Relaxed structures from a DFT study of these cases:
- a Si dangling bond (backed by two Si and one O) with added H near the interface of HfO2/nitrided SiO2 on Si(001)
- a Si dangling bond (backed by two Si and one O) near the interface of HfO2/nitrided SiO2 on Si(001)

They can include metastable forms and reference structures, such as a clean host or a free molecule. Learned potentials proposed many of the starting structures, and made any amorphous part.

A periodic cell (H5Hf33N8O122Si124, net moment 1 μB), relaxed in HSE06:
292
Lattice="10.8885 0 0 0 10.8885 0 0.129 1.8907 38.3862" pbc="T T T"
O 0.226 6.129 0.023
O 2.222 8.256 0.048
Si 6.521 1.268 0.299
Si 1.67 2.249 0.268
Si 7.012 7.486 0.331
Si 9.147 9.779 0.332
Si 9.954 5.002 0.369
Si 4.707 10.578 0.438
Si 3.848 4.455 0.515
Si 1.212 7.182 0.821
Si 2.812 0.59 1.532
Si 5.543 3.167 1.503
Si 8.223 5.975 1.644
Si 0.059 3.286 1.65
Si 5.482 8.709 1.657
Si 8.123 0.432 1.776
Si 10.759 8.767 1.774
Si 2.725 5.882 1.988
Si 6.855 4.557 2.937
Si 1.405 10.129 2.941
Si 4.117 1.928 2.982
Si 9.557 1.888 2.975
Si 4.14 7.372 3.08
Si 9.442 7.357 3.117
Si 1.321 4.526 3.219
Si 6.796 9.973 3.151
Si 5.422 0.541 4.369
Si 0.058 0.559 4.356
Si 8.195 3.237 4.358
Si 5.525 5.958 4.357
Si 10.83 5.977 4.432
Si 2.723 8.742 4.358
Si 2.774 3.203 4.461
Si 8.146 8.67 4.522
Si 6.822 1.875 5.719
Si 4.147 4.617 5.736
Si 1.353 7.354 5.701
Si 4.072 10.097 5.739
Si 9.576 10.07 5.738
Si 1.392 1.862 5.803
Si 9.512 4.59 5.789
Si 6.815 7.283 5.835
Si 2.701 5.961 7.016
Si 8.193 0.525 7.082
Si 0.023 3.242 7.134
Si 5.477 3.232 7.098
Si 10.907 8.693 7.098
Si 5.452 8.752 7.071
Si 2.734 0.504 7.165
Si 8.193 5.947 7.181
Si 3.837 7.569 8.235
Si 4.118 1.889 8.486
Si 9.539 1.856 8.473
Si 6.875 4.517 8.479
Si 1.411 4.618 8.467
Si 9.599 7.312 8.499
Si 1.332 10.046 8.482
Si 6.849 10.056 8.475
H 4.812 6.663 9.176
Si 5.494 0.539 9.84
Si 10.881 0.512 9.818
Si 8.223 3.218 9.836
Si 2.766 3.267 9.841
Si 2.638 8.691 9.831
Si 8.207 8.659 9.819
Si 0.098 5.962 9.876
Si 5.714 5.678 10.089
Si 1.357 1.899 11.14
Si 4.082 10.001 11.084
Si 6.823 1.952 11.222
Si 9.604 4.569 11.177
Si 6.936 7.27 11.243
Si 9.587 9.986 11.19
Si 4.084 4.564 11.332
Si 1.479 7.263 11.31
Si 5.373 8.568 12.41
Si 2.724 11.386 12.399
Si 8.221 11.422 12.431
Si 0.05 3.238 12.578
Si 8.323 5.92 12.589
Si 0.082 8.629 12.591
Si 5.467 3.285 12.691
Si 2.848 5.95 12.803
Si 6.719 10.063 13.53
Si 3.988 1.841 13.822
Si 9.554 1.802 13.87
Si 1.454 10.042 13.852
Si 6.896 4.694 14.035
Si 9.682 7.258 14.008
Si 1.378 4.556 14.087
Si 4.324 7.316 14.17
Si 7.846 8.477 14.699
Si 5.205 11.135 14.941
Si 8.386 3.333 15.196
Si 3.039 8.982 15.221
Si 0.215 11.51 15.192
Si 2.425 2.822 15.286
Si 6.498 6.7 15.319
Si 10.62 5.585 15.491
O 9.528 4.401 15.582
O 4.178 10.08 15.639
O 1.277 1.731 15.774
H 7.982 9.128 16.01
O 5.976 1.007 16.118
O 10.364 10.704 16.408
H 3.11 3.317 16.5
O 7.851 2.73 16.613
O 2.281 8.551 16.6
O 7.251 6.73 16.864
O 10.811 5.847 17.102
Si 7.006 1.498 17.223
O 7.991 11.158 17.558
Si 9.403 10.378 17.656
O 2.293 6.264 17.826
O 4.458 7.801 17.819
O 9.23 8.745 17.793
Si 2.83 7.777 17.924
Si 7.96 7.726 17.988
O 6.071 2.009 18.434
Si 0.883 5.678 18.398
O 6.804 8.75 18.453
O 1.418 4.155 18.784
O 4.217 3.937 18.859
O 10.09 11.016 18.983
Si 5.418 8.217 19.056
Si 5.644 3.289 19.298
O 8.28 6.725 19.269
N 2.398 8.335 19.436
Si 2.803 4.215 19.649
N 6.892 4.331 19.59
O 0.27 6.391 19.73
O 2.73 11.072 19.839
O 5.728 6.881 19.931
O 4.824 9.41 19.952
Si 7.03 5.926 20.056
Si 3.225 9.574 20.214
O 8.403 1.907 20.307
Si 9.589 11.75 20.321
O 2.796 5.522 20.564
O 2.848 2.894 20.678
O 0.086 1.678 20.906
O 5.48 2.68 20.908
O 9.792 4.221 21.104
Hf 1.812 7.277 21.186
Hf 7.75 3.537 21.437
O 9.404 10.584 21.41
Hf 9.756 6.332 21.503
O 10.779 8.256 21.595
Hf 1.943 11.513 21.579
Si 4.083 2.759 21.733
N 7.597 5.704 21.658
N 2.691 9.431 21.848
Si 10.607 3.023 21.872
O 8.345 8.209 21.967
Si 9.593 9.199 22.175
O 0.656 5.887 22.305
O 3.605 1.396 22.487
O 1.072 3.325 22.629
O 9.335 2.497 22.732
O 4.086 3.971 22.803
O 2.99 6.749 22.855
O 5.486 8.158 23.046
Hf 7.125 7.142 23.248
O 7.016 3.407 23.386
Hf 2.157 4.947 23.409
O 1.377 11.302 23.502
O 9.227 6.333 23.651
Hf 3.652 8.528 23.667
O 9.708 9.595 23.748
O 1.462 8.37 24.309
Hf 8.368 2.3 24.538
Hf 5.357 4.124 24.547
Hf 3.079 1.268 24.587
O 4.948 2.113 24.629
O 6.389 5.881 24.76
O 7.115 11.569 24.756
Hf 0.574 9.993 24.945
O 1.089 5.648 24.977
O 3.598 10.274 25.034
O 2.055 3.009 25.055
O 3.613 4.91 25.134
O 7.507 8.293 25.056
O 9.823 11.831 25.08
O 9.913 3.655 25.184
Hf 9.945 5.645 25.337
Hf 8.319 10.095 25.346
O 3.747 7.642 25.497
Hf 0.337 2.29 25.965
Hf 1.95 7.232 26.002
O 1.504 11.499 26.006
O 9.955 9.469 26.283
O 7.713 2.586 26.428
Hf 5.782 1.416 26.474
Hf 6.916 6.863 26.54
O 5.334 3.597 26.617
O 8.497 5.754 26.625
O 3.662 1.612 26.697
Hf 3.223 3.781 26.839
O 1.441 9.071 26.752
O 10.877 6.693 27.041
Hf 3.068 10.397 27.198
O 5.586 8.191 27.342
O 7.701 10.896 27.274
O 10.237 1.81 27.627
O 1.401 3.242 27.59
O 2.62 5.935 27.631
O 5.101 10.637 27.555
O 5.853 5.769 27.932
O 8.098 8.222 27.997
Hf 10.09 8.486 27.99
Hf 8.297 1.829 28.254
O 6.223 1.957 28.419
Hf 6.571 9.556 28.537
Hf 4.398 7.173 28.63
O 3.089 8.792 28.639
O 1.922 11.226 28.67
O 3.884 3.822 28.839
Hf 5.935 3.915 28.806
Hf 0.897 5.729 28.858
Hf 0.728 1.975 29.195
O 7.924 3.6 29.334
O 0.555 7.667 29.348
O 10.316 10.017 29.264
O 10.705 4.076 29.531
O 5.621 8.309 29.839
Hf 1.525 9.593 29.933
O 9.524 1.699 29.965
O 2.063 5.672 30.348
O 4.637 6.056 30.342
O 7.37 10.482 30.281
O 1.99 2.873 30.609
Hf 3.42 4.376 30.795
O 5.508 3.573 30.887
Hf 9.301 3.677 30.912
O 0.831 11.614 30.938
O 8.818 5.576 31.154
O 3.002 9.805 31.174
Hf 9.717 10.924 31.201
O 0.162 9.274 31.641
Hf 5.486 7.47 31.732
Si 6.699 10.667 31.852
N 5.544 11.95 32.061
Si 6.026 2.662 32.153
O 7.703 2.772 32.307
Hf 1.174 2.275 32.394
O 0.152 4.126 32.356
N 5.712 9.388 32.379
Si 8.475 6.386 32.512
O 9.114 7.894 32.54
N 10.089 1.765 32.563
O 6.901 6.491 32.641
O 0.541 6.684 32.623
Hf 3.997 10.471 32.648
Si 10.707 8.14 32.728
N 8.166 10.985 32.658
O 3.076 3.869 32.812
O 4.008 6.971 32.903
Si 8.573 12.495 33.282
Si 10.879 5.361 33.387
O 5.554 3.434 33.499
O 2.583 12.057 33.49
O 9.285 5.581 33.683
O 2.932 9.502 34.017
Si 4.126 3.884 34.075
O 0.324 8.678 34.16
Si 3.967 6.811 34.498
O 0.704 5.051 34.808
Si 1.819 8.641 34.781
O 8.281 1.901 34.867
O 1.027 2.523 34.865
O 4.244 5.267 34.861
Si 2.482 1.758 35.015
O 2.475 7.179 35.008
O 3.655 2.824 35.21
O 5.128 7.699 35.231
Si 0.429 3.789 35.779
O 9.732 3.708 35.995
O 1.594 9.267 36.239
Si 8.666 2.53 36.327
O 2.512 11.671 36.256
Si 5.127 8.358 36.703
O 4.236 9.713 36.651
Si 2.72 10.203 36.883
O 7.379 3.104 37.157
O 1.204 3.732 37.175
O 6.57 8.752 37.305
O 9.535 12.398 37.263
H 4.594 12.119 37.409
H 9.578 6.376 37.458
O 4.456 7.271 37.67
O 2.905 5.279 38.29
O 8.241 10.491 38.278

A periodic cell (H5Hf33N8O122Si124, charge -1), relaxed in HSE06:
292
Lattice="10.8885 0 0 0 10.8885 0 0.129 1.8907 38.3862" pbc="T T T"
O 0.231 6.108 0.004
O 2.193 8.247 0.055
Si 6.523 1.233 0.316
Si 1.677 2.221 0.287
Si 9.961 4.985 0.379
Si 7.024 7.468 0.356
Si 9.151 9.751 0.356
Si 3.855 4.421 0.524
Si 4.715 10.545 0.452
Si 1.198 7.155 0.837
Si 2.818 0.555 1.548
Si 5.55 3.128 1.514
Si 0.061 3.263 1.659
Si 8.249 5.961 1.666
Si 5.498 8.691 1.681
Si 8.118 0.394 1.8
Si 10.749 8.73 1.813
Si 2.73 5.861 1.982
Si 6.869 4.527 2.92
Si 4.127 1.885 3.004
Si 9.562 1.857 2.983
Si 1.41 10.096 2.963
Si 4.148 7.344 3.076
Si 1.339 4.498 3.223
Si 9.433 7.341 3.183
Si 6.827 9.913 3.201
Si 5.522 5.904 4.312
Si 0.046 0.516 4.373
Si 5.441 0.496 4.392
Si 8.208 3.22 4.362
Si 2.744 8.717 4.381
Si 2.784 3.174 4.474
Si 10.872 5.958 4.453
Si 8.054 8.54 4.635
Si 6.833 1.857 5.723
Si 4.155 4.604 5.732
Si 1.39 7.334 5.748
Si 9.544 10.01 5.72
Si 1.389 1.829 5.804
Si 9.553 4.562 5.789
Si 4.076 10.078 5.783
Si 6.631 7.084 6.027
H 5.649 6.122 7.001
Si 8.214 0.512 7.075
Si 0.045 3.222 7.135
Si 5.499 3.232 7.089
Si 2.781 5.97 7.073
Si 0.029 8.693 7.099
Si 2.737 0.503 7.174
Si 8.269 5.903 7.199
Si 5.426 8.748 7.158
Si 4.133 1.894 8.482
Si 9.537 1.86 8.469
Si 1.423 4.621 8.457
Si 6.824 4.588 8.472
Si 4.123 7.304 8.464
Si 9.626 7.308 8.507
Si 1.37 10.011 8.491
Si 6.853 10.079 8.477
Si 10.896 0.498 9.815
Si 8.187 3.24 9.815
Si 2.774 3.274 9.84
Si 5.467 5.934 9.831
Si 2.712 8.613 9.807
Si 8.203 8.662 9.811
Si 5.496 0.547 9.853
Si 0.113 5.962 9.883
Si 1.358 1.905 11.132
Si 4.067 10.004 11.08
Si 6.824 1.964 11.224
Si 9.592 4.569 11.157
Si 6.86 7.269 11.166
Si 9.578 9.991 11.181
Si 4.101 4.64 11.265
Si 1.483 7.277 11.313
Si 5.377 8.589 12.409
Si 2.717 11.394 12.397
Si 8.217 11.432 12.433
Si 8.279 5.93 12.529
Si 10.929 3.248 12.565
Si 5.461 3.334 12.647
Si 0.069 8.636 12.58
Si 2.844 5.954 12.794
Si 6.717 10.079 13.539
Si 3.987 1.881 13.792
Si 1.436 10.049 13.843
Si 9.553 1.816 13.868
Si 6.888 4.714 14.018
Si 9.645 7.26 13.965
Si 1.368 4.566 14.074
Si 4.315 7.328 14.161
Si 7.835 8.487 14.704
Si 5.192 11.165 14.923
Si 8.376 3.35 15.18
Si 3.028 8.998 15.201
Si 0.215 11.525 15.186
Si 2.421 2.837 15.268
Si 6.484 6.714 15.318
Si 10.599 5.595 15.462
O 9.511 4.412 15.614
O 4.147 10.119 15.613
O 1.285 1.737 15.774
H 7.998 9.123 16.021
O 5.943 1 16.142
O 10.367 10.725 16.417
H 3.104 3.331 16.486
O 7.823 2.743 16.596
O 2.285 8.572 16.6
O 7.24 6.743 16.883
O 10.821 5.884 17.077
Si 6.992 1.51 17.212
O 7.989 11.18 17.564
Si 9.399 10.396 17.652
O 2.305 6.282 17.84
O 4.464 7.827 17.828
O 9.233 8.763 17.811
Si 2.835 7.8 17.916
Si 7.961 7.743 17.986
O 6.073 2.024 18.441
Si 0.88 5.701 18.375
O 6.813 8.769 18.477
O 1.411 4.178 18.779
O 4.215 3.959 18.864
O 10.083 11.03 18.99
Si 5.423 8.237 19.063
Si 5.641 3.304 19.293
O 8.283 6.743 19.281
N 2.401 8.355 19.435
Si 2.794 4.234 19.643
N 6.887 4.348 19.596
O 0.269 6.409 19.718
O 2.733 11.091 19.844
O 5.725 6.898 19.941
O 4.827 9.426 19.966
Si 7.027 5.944 20.055
Si 3.227 9.591 20.215
O 8.397 1.922 20.32
Si 9.583 11.764 20.322
O 2.786 5.529 20.578
O 2.84 2.909 20.673
O 0.081 1.695 20.907
O 5.474 2.696 20.909
O 9.787 4.236 21.099
Hf 1.806 7.297 21.172
Hf 7.742 3.553 21.436
O 9.404 10.607 21.424
Hf 9.751 6.349 21.475
O 10.773 8.274 21.586
Hf 1.936 11.529 21.576
Si 4.076 2.775 21.727
N 7.596 5.72 21.66
N 2.686 9.449 21.849
Si 10.603 3.041 21.87
O 8.339 8.229 21.967
Si 9.589 9.214 22.176
O 0.646 5.907 22.294
O 3.596 1.415 22.486
O 1.068 3.346 22.627
O 9.336 2.519 22.739
O 4.082 3.985 22.8
O 2.986 6.769 22.845
O 5.486 8.171 23.049
Hf 7.128 7.152 23.246
O 7.012 3.418 23.39
Hf 2.155 4.971 23.389
O 1.373 11.316 23.504
O 9.222 6.348 23.65
Hf 3.65 8.543 23.661
O 9.708 9.602 23.75
O 1.46 8.38 24.308
Hf 8.368 2.311 24.54
Hf 5.351 4.133 24.545
Hf 3.074 1.279 24.587
O 4.944 2.121 24.628
O 6.386 5.891 24.759
O 7.114 11.578 24.757
Hf 0.573 10.001 24.945
O 1.088 5.662 24.964
O 3.595 10.284 25.032
O 2.051 3.014 25.064
O 3.608 4.919 25.131
O 7.505 8.304 25.06
O 9.821 11.841 25.083
O 9.913 3.664 25.189
Hf 9.946 5.655 25.329
Hf 8.319 10.104 25.349
O 3.746 7.652 25.49
Hf 0.335 2.298 25.971
Hf 1.953 7.237 25.998
O 1.501 11.506 26.009
O 9.955 9.475 26.285
O 7.715 2.59 26.433
Hf 5.781 1.425 26.473
Hf 6.915 6.869 26.538
O 5.332 3.606 26.613
O 8.499 5.763 26.62
O 3.662 1.618 26.698
Hf 3.223 3.791 26.839
O 1.442 9.076 26.75
O 10.88 6.696 27.035
Hf 3.068 10.403 27.196
O 5.584 8.192 27.341
O 7.701 10.9 27.274
O 10.238 1.816 27.633
O 1.4 3.255 27.597
O 2.621 5.935 27.625
O 5.102 10.641 27.551
O 5.858 5.773 27.934
O 8.099 8.226 27.998
Hf 10.091 8.487 27.99
Hf 8.296 1.831 28.261
O 6.221 1.963 28.417
Hf 6.569 9.558 28.537
Hf 4.4 7.174 28.635
O 3.09 8.793 28.635
O 1.924 11.231 28.67
O 3.887 3.824 28.84
Hf 5.938 3.92 28.811
Hf 0.898 5.724 28.856
Hf 0.731 1.98 29.205
O 7.926 3.597 29.34
O 0.556 7.663 29.344
O 10.319 10.016 29.263
O 10.708 4.073 29.539
O 5.621 8.31 29.839
Hf 1.53 9.596 29.934
O 9.527 1.697 29.969
O 2.07 5.672 30.34
O 4.644 6.054 30.343
O 7.363 10.489 30.273
O 1.993 2.874 30.617
Hf 3.424 4.376 30.801
O 5.514 3.573 30.888
Hf 9.306 3.67 30.928
O 0.837 11.613 30.94
O 8.818 5.567 31.154
O 3.012 9.815 31.163
Hf 9.726 10.922 31.206
O 0.173 9.267 31.636
Hf 5.487 7.471 31.738
Si 6.701 10.669 31.85
N 5.549 11.954 32.064
Si 6.033 2.664 32.157
O 7.712 2.768 32.313
Hf 1.18 2.275 32.411
O 0.148 4.121 32.363
N 5.716 9.39 32.374
Si 8.479 6.384 32.511
O 9.121 7.89 32.523
N 10.095 1.756 32.567
O 6.906 6.492 32.639
O 0.543 6.673 32.623
Si 10.715 8.132 32.724
Hf 3.998 10.471 32.651
N 8.171 10.982 32.651
O 3.082 3.869 32.813
O 4.015 6.966 32.907
Si 8.58 12.485 33.295
Si 10.88 5.356 33.4
O 5.561 3.445 33.495
O 2.596 12.054 33.489
O 9.286 5.583 33.685
O 2.926 9.49 33.993
Si 4.133 3.885 34.08
O 0.323 8.672 34.153
Si 3.972 6.814 34.508
O 0.704 5.041 34.817
Si 1.818 8.64 34.781
O 8.291 1.875 34.876
O 1.044 2.521 34.852
O 4.244 5.267 34.863
Si 2.496 1.75 35.022
O 2.475 7.178 35.004
O 3.671 2.816 35.205
O 5.132 7.703 35.232
Si 0.435 3.774 35.792
O 9.738 3.678 35.986
O 1.585 9.28 36.225
O 2.526 11.66 36.253
Si 8.675 2.501 36.35
Si 5.128 8.334 36.725
O 4.219 9.679 36.663
Si 2.713 10.192 36.902
O 7.386 3.074 37.162
O 1.217 3.705 37.177
O 6.566 8.734 37.326
O 9.551 12.375 37.279
H 4.603 12.075 37.425
H 9.578 6.355 37.469
O 4.461 7.218 37.653
O 2.912 5.247 38.291
O 8.247 10.47 38.27

A periodic cell (H5Hf33N8O122Si124, net moment 1 μB), relaxed in HSE06:
292
Lattice="10.8885 0 0 0 10.8885 0 0.129 1.8907 38.3862" pbc="T T T"
O 0.228 6.108 0.02
O 2.185 8.259 0.057
Si 6.523 1.23 0.309
Si 1.674 2.22 0.277
Si 7.022 7.462 0.344
Si 9.153 9.754 0.35
Si 9.96 4.98 0.372
Si 4.71 10.547 0.442
Si 3.861 4.418 0.522
Si 1.204 7.16 0.83
Si 2.815 0.557 1.541
Si 5.548 3.119 1.512
Si 0.062 3.262 1.655
Si 8.241 5.952 1.656
Si 5.488 8.685 1.663
Si 8.124 0.4 1.795
Si 10.751 8.735 1.81
Si 2.734 5.859 1.977
Si 6.87 4.517 2.914
Si 4.123 1.884 3.001
Si 9.563 1.862 2.981
Si 1.413 10.099 2.958
Si 4.143 7.35 3.073
Si 1.335 4.502 3.218
Si 9.447 7.316 3.165
Si 6.795 9.937 3.173
Si 5.526 5.905 4.303
Si 0.059 0.531 4.365
Si 5.434 0.507 4.4
Si 8.21 3.22 4.36
Si 2.741 8.72 4.377
Si 2.778 3.175 4.467
Si 10.878 5.955 4.463
Si 8.126 8.631 4.562
Si 6.835 1.866 5.723
Si 4.152 4.602 5.724
Si 1.398 7.339 5.747
Si 1.397 1.834 5.809
Si 9.551 4.559 5.789
Si 9.575 10.044 5.751
Si 4.077 10.072 5.777
Si 6.739 7.161 5.915
H 5.706 6.354 6.886
Si 8.211 0.529 7.086
Si 0.05 3.228 7.141
Si 5.501 3.24 7.093
Si 2.791 5.979 7.078
Si 0.038 8.688 7.11
Si 2.747 0.502 7.18
Si 8.262 5.908 7.195
Si 5.436 8.747 7.163
Si 4.132 1.903 8.487
Si 9.541 1.87 8.478
Si 1.432 4.625 8.462
Si 6.835 4.583 8.489
Si 4.11 7.33 8.487
Si 9.621 7.315 8.512
Si 1.369 10.021 8.497
Si 6.869 10.08 8.486
Si 10.898 0.507 9.824
Si 8.196 3.246 9.832
Si 2.774 3.278 9.848
Si 5.47 5.946 9.836
Si 2.703 8.633 9.827
Si 8.21 8.667 9.825
Si 5.495 0.55 9.852
Si 0.115 5.965 9.882
Si 1.357 1.913 11.141
Si 4.071 10.014 11.09
Si 6.823 1.968 11.227
Si 9.599 4.579 11.169
Si 6.865 7.275 11.175
Si 9.586 9.998 11.191
Si 4.101 4.647 11.268
Si 1.482 7.279 11.32
Si 5.376 8.593 12.413
Si 2.717 11.403 12.402
Si 8.222 11.44 12.435
Si 8.282 5.936 12.54
Si 0.043 3.254 12.578
Si 5.462 3.342 12.649
Si 0.075 8.643 12.59
Si 2.847 5.962 12.801
Si 6.717 10.087 13.532
Si 3.984 1.891 13.792
Si 9.552 1.819 13.875
Si 1.443 10.057 13.851
Si 6.888 4.717 14.023
Si 9.647 7.269 13.972
Si 1.371 4.577 14.083
Si 4.319 7.339 14.17
Si 7.835 8.497 14.7
Si 5.201 11.182 14.919
Si 8.374 3.351 15.19
Si 3.038 9.014 15.215
Si 0.215 11.527 15.195
Si 2.422 2.845 15.278
Si 6.486 6.721 15.318
Si 10.602 5.606 15.472
O 9.515 4.421 15.576
O 4.162 10.134 15.611
O 1.285 1.744 15.768
H 7.996 9.142 16.009
O 5.969 1.044 16.105
O 10.366 10.722 16.413
H 3.113 3.336 16.491
O 7.846 2.754 16.613
O 2.287 8.593 16.602
O 7.244 6.746 16.864
O 10.804 5.878 17.082
Si 7 1.518 17.216
O 7.984 11.173 17.543
Si 9.395 10.393 17.653
O 2.285 6.294 17.808
O 4.457 7.823 17.819
O 9.225 8.759 17.793
Si 2.828 7.804 17.919
Si 7.956 7.739 17.989
O 6.068 2.018 18.433
Si 0.877 5.703 18.38
O 6.803 8.764 18.459
O 4.213 3.948 18.848
O 1.416 4.18 18.762
O 10.076 11.028 18.984
Si 5.416 8.231 19.059
Si 5.637 3.299 19.294
O 8.276 6.735 19.268
N 2.395 8.354 19.434
Si 2.798 4.233 19.634
N 6.886 4.339 19.59
O 0.265 6.406 19.718
O 2.731 11.087 19.845
O 5.724 6.891 19.929
O 4.823 9.421 19.959
Si 7.025 5.935 20.054
Si 3.224 9.587 20.217
O 8.392 1.913 20.314
Si 9.58 11.759 20.324
O 2.796 5.543 20.544
O 2.835 2.918 20.67
O 0.078 1.688 20.905
O 5.466 2.69 20.904
O 9.786 4.228 21.102
Hf 1.808 7.287 21.177
Hf 7.742 3.546 21.438
O 9.407 10.593 21.416
Hf 9.751 6.339 21.496
O 10.774 8.262 21.594
Hf 1.931 11.517 21.582
Si 4.068 2.774 21.726
N 7.593 5.713 21.657
N 2.685 9.44 21.849
Si 10.602 3.032 21.873
O 8.34 8.218 21.967
Si 9.589 9.205 22.177
O 0.653 5.892 22.293
O 3.588 1.413 22.483
O 1.065 3.333 22.632
O 9.331 2.507 22.735
O 4.078 3.982 22.8
O 2.984 6.755 22.848
O 5.481 8.162 23.046
Hf 7.122 7.147 23.248
O 7.01 3.412 23.387
Hf 2.151 4.956 23.406
O 1.37 11.306 23.506
O 9.225 6.337 23.648
Hf 3.647 8.532 23.666
O 9.705 9.597 23.75
O 1.459 8.372 24.311
Hf 8.364 2.304 24.54
Hf 5.349 4.127 24.545
Hf 3.073 1.272 24.587
O 4.942 2.116 24.627
O 6.384 5.884 24.759
O 7.111 11.572 24.759
Hf 0.571 9.994 24.948
O 1.084 5.654 24.973
O 3.593 10.277 25.033
O 2.05 3.01 25.061
O 3.607 4.913 25.135
O 7.503 8.296 25.057
O 9.818 11.835 25.082
O 9.909 3.658 25.187
Hf 9.941 5.648 25.335
Hf 8.316 10.098 25.348
O 3.744 7.645 25.495
Hf 0.333 2.291 25.967
Hf 1.949 7.233 26.003
O 1.499 11.5 26.01
O 9.951 9.469 26.285
O 7.711 2.587 26.431
Hf 5.778 1.419 26.474
Hf 6.911 6.864 26.539
O 5.33 3.599 26.616
O 8.494 5.757 26.623
O 3.659 1.613 26.698
Hf 3.221 3.783 26.84
O 1.439 9.07 26.755
O 10.875 6.69 27.041
Hf 3.066 10.398 27.198
O 5.581 8.189 27.344
O 7.7 10.896 27.276
O 10.235 1.81 27.63
O 1.398 3.245 27.595
O 2.618 5.932 27.63
O 5.1 10.637 27.554
O 5.852 5.768 27.933
O 8.096 8.221 27.997
Hf 10.088 8.483 27.991
Hf 8.294 1.828 28.256
O 6.22 1.958 28.419
Hf 6.568 9.554 28.538
Hf 4.397 7.17 28.635
O 3.089 8.789 28.64
O 1.922 11.224 28.673
O 3.883 3.819 28.841
Hf 5.933 3.915 28.81
Hf 0.896 5.723 28.858
Hf 0.727 1.971 29.198
O 7.922 3.596 29.341
O 0.554 7.661 29.347
O 10.317 10.012 29.264
O 10.704 4.072 29.538
O 5.621 8.304 29.841
Hf 1.525 9.587 29.933
O 9.523 1.694 29.967
O 2.065 5.668 30.346
O 4.642 6.048 30.345
O 7.368 10.478 30.281
O 1.989 2.867 30.613
Hf 3.419 4.37 30.798
O 5.507 3.566 30.893
Hf 9.301 3.669 30.919
O 0.832 11.607 30.941
O 8.817 5.566 31.165
O 2.998 9.795 31.18
Hf 9.718 10.917 31.202
O 0.16 9.263 31.639
Hf 5.49 7.461 31.734
Si 6.7 10.659 31.853
N 5.544 11.942 32.064
Si 6.025 2.653 32.157
O 7.703 2.762 32.317
Hf 1.176 2.266 32.398
O 0.152 4.117 32.364
N 5.715 9.379 32.379
Si 8.476 6.377 32.524
O 9.116 7.884 32.549
N 10.09 1.755 32.567
O 0.542 6.674 32.634
Hf 3.999 10.461 32.65
O 6.902 6.484 32.652
Si 10.71 8.131 32.731
N 8.167 10.975 32.659
O 3.075 3.863 32.815
O 4.01 6.968 32.905
Si 8.576 12.482 33.288
Si 10.88 5.349 33.397
O 5.552 3.423 33.504
O 2.588 12.049 33.491
O 9.287 5.572 33.695
O 2.943 9.498 34.031
Si 4.125 3.877 34.079
O 0.332 8.677 34.157
Si 3.971 6.805 34.501
O 0.705 5.033 34.819
Si 1.824 8.634 34.784
O 8.29 1.877 34.878
O 1.029 2.503 34.872
O 4.248 5.261 34.862
Si 2.487 1.744 35.018
O 2.477 7.17 35.009
O 3.652 2.819 35.214
O 5.128 7.696 35.236
Si 0.432 3.769 35.787
O 9.736 3.685 36.007
O 1.591 9.254 36.244
Si 8.675 2.503 36.34
O 2.53 11.651 36.254
Si 5.133 8.329 36.718
O 4.226 9.674 36.699
Si 2.713 10.186 36.897
O 7.386 3.071 37.17
O 1.208 3.707 37.183
O 6.576 8.731 37.319
O 9.545 12.376 37.282
H 4.6 12.085 37.414
H 9.576 6.355 37.464
O 4.491 7.211 37.669
O 2.911 5.248 38.3
O 8.25 10.467 38.287
